Relaxed structures: Sr2AsI

A uniaxial stress strained Sr2AsI along [1-100]. Positive strain is tensile. Indices refer to the conventional cell of the ordered crystal (R-3m). The atoms and the rest of the lattice relaxed, so that the only stress is the imposed one.

Sr2AsI (R-3m), -1.5% uniaxial strain along [1-100], relaxed in HSE06:
{"group": "C2/m", "cell": {"a": 7.878, "b": 4.633, "c": 8.335, "beta": 108.59}, "sites": [["As", "2a", 0, 0, 0], ["I", "2d", 0, 0.5, 0.5], ["Sr", "4i", 0.232, 0.5, 0.1976]]}

Sr2AsI (R-3m), -1.5% uniaxial strain along [1-100], relaxed in PBEsol:
{"group": "C2/m", "cell": {"a": 7.766, "b": 4.568, "c": 8.192, "beta": 108.73}, "sites": [["As", "2a", 0, 0, 0], ["I", "2d", 0, 0.5, 0.5], ["Sr", "4i", 0.2332, 0.5, 0.2007]]}

Sr2AsI (R-3m), -1.5% uniaxial strain along [1-100], relaxed in r2SCAN:
{"group": "C2/m", "cell": {"a": 7.873, "b": 4.629, "c": 8.32, "beta": 108.63}, "sites": [["As", "2a", 0, 0, 0], ["I", "2d", 0, 0.5, 0.5], ["Sr", "4i", 0.2323, 0.5, 0.1984]]}

Sr2AsI (R-3m), +1.5% uniaxial strain along [1-100], relaxed in HSE06:
{"group": "C2/m", "cell": {"a": 8.118, "b": 4.604, "c": 8.279, "beta": 108.93}, "sites": [["As", "2a", 0, 0, 0], ["I", "2d", 0, 0.5, 0.5], ["Sr", "4i", 0.2329, 0.5, 0.1972]]}

Sr2AsI (R-3m), +1.5% uniaxial strain along [1-100], relaxed in PBEsol:
{"group": "C2/m", "cell": {"a": 8.003, "b": 4.538, "c": 8.121, "beta": 108.93}, "sites": [["As", "2a", 0, 0, 0], ["I", "2d", 0, 0.5, 0.5], ["Sr", "4i", 0.2338, 0.5, 0.2004]]}

Sr2AsI (R-3m), +1.5% uniaxial strain along [1-100], relaxed in r2SCAN:
{"group": "C2/m", "cell": {"a": 8.112, "b": 4.601, "c": 8.26, "beta": 108.93}, "sites": [["As", "2a", 0, 0, 0], ["I", "2d", 0, 0.5, 0.5], ["Sr", "4i", 0.2331, 0.5, 0.1981]]}

Sr2AsI (R-3m), +3% uniaxial strain along [1-100], relaxed in HSE06:
{"group": "C2/m", "cell": {"a": 8.238, "b": 4.592, "c": 8.258, "beta": 109.22}, "sites": [["As", "2a", 0, 0, 0], ["I", "2d", 0, 0.5, 0.5], ["Sr", "4i", 0.2334, 0.5, 0.197]]}

Sr2AsI (R-3m), +3% uniaxial strain along [1-100], relaxed in PBEsol:
{"group": "C2/m", "cell": {"a": 8.121, "b": 4.527, "c": 8.091, "beta": 109.12}, "sites": [["As", "2a", 0, 0, 0], ["I", "2d", 0, 0.5, 0.5], ["Sr", "4i", 0.2341, 0.5, 0.2003]]}

Sr2AsI (R-3m), +3% uniaxial strain along [1-100], relaxed in r2SCAN:
{"group": "C2/m", "cell": {"a": 8.232, "b": 4.589, "c": 8.236, "beta": 109.18}, "sites": [["As", "2a", 0, 0, 0], ["I", "2d", 0, 0.5, 0.5], ["Sr", "4i", 0.2335, 0.5, 0.1979]]}

Sr2AsI (R-3m), +3% uniaxial strain along [1-100], other dimensions held, relaxed in HSE06:
{"group": "C2/m", "cell": {"a": 8.238, "b": 4.618, "c": 8.331, "beta": 109.24}, "sites": [["As", "2a", 0, 0, 0], ["I", "2d", 0, 0.5, 0.5], ["Sr", "4i", 0.2333, 0.5, 0.1959]]}

Sr2AsI (R-3m), +3% uniaxial strain along [1-100], other dimensions held, relaxed in PBEsol:
{"group": "C2/m", "cell": {"a": 8.121, "b": 4.552, "c": 8.181, "beta": 109.32}, "sites": [["As", "2a", 0, 0, 0], ["I", "2d", 0, 0.5, 0.5], ["Sr", "4i", 0.2345, 0.5, 0.1991]]}

Sr2AsI (R-3m), +3% uniaxial strain along [1-100], other dimensions held, relaxed in r2SCAN:
{"group": "C2/m", "cell": {"a": 8.232, "b": 4.614, "c": 8.314, "beta": 109.27}, "sites": [["As", "2a", 0, 0, 0], ["I", "2d", 0, 0.5, 0.5], ["Sr", "4i", 0.2336, 0.5, 0.1968]]}
